Relaxed crystal structures

KNaF2 (Fd-3m), relaxed in r2SCAN+rVV10:
{"group": "Fd-3m", "origin": 2, "cell": {"a": 9.86}, "sites": [["K", "16d", 0.5, 0.5, 0.5], ["Na", "16c", 0, 0, 0], ["F", "32e", 0.2387, 0.2387, 0.2387]]}

KAgF2 (Fd-3m), relaxed in r2SCAN+rVV10:
{"group": "Fd-3m", "origin": 2, "cell": {"a": 10.124}, "sites": [["K", "16d", 0.5, 0.5, 0.5], ["Ag", "16c", 0, 0, 0], ["F", "32e", 0.2446, 0.2446, 0.2446]]}

KAgF2 (I41/amd), relaxed in r2SCAN+rVV10:
{"group": "I4_1/amd", "origin": 1, "cell": {"a": 5.151, "c": 9.852}, "sites": [["Ag", "4a", 0, 0, 0], ["K", "4b", 0, 0, 0.5], ["F", "8e", 0, 0, 0.2347]]}

KLiF2 (Cmce), relaxed in r2SCAN+rVV10:
{"group": "Cmce", "cell": {"a": 5.575, "b": 11.054, "c": 7.278}, "sites": [["K", "8f", 0, 0.1779, 0.066], ["Li", "8f", 0, 0.0596, 0.6421], ["F", "8e", 0.25, 0.3647, 0.25], ["F", "8f", 0, 0.1049, 0.3978]]}

K3YF6 (P21/c), relaxed in r2SCAN+rVV10:
{"group": "P2_1/n", "cell": {"a": 6.246, "b": 6.542, "c": 8.858, "beta": 91.85}, "sites": [["Y", "2a", 0, 0, 0], ["K", "2d", 0, 0, 0.5], ["K", "4e", 0.5215, 0.942, 0.2425], ["F", "4e", 0.1239, 0.0639, 0.2268], ["F", "4e", 0.719, 0.1778, 0.0508], ["F", "4e", 0.1709, 0.2691, 0.9229]]}

K2BeF4 (Fd-3m), relaxed in r2SCAN+rVV10:
{"group": "Fd-3m", "origin": 2, "cell": {"a": 9.281}, "sites": [["K", "16d", 0.5, 0.5, 0.5], ["Be", "8a", 0.125, 0.125, 0.125], ["F", "32e", 0.223, 0.223, 0.223]]}
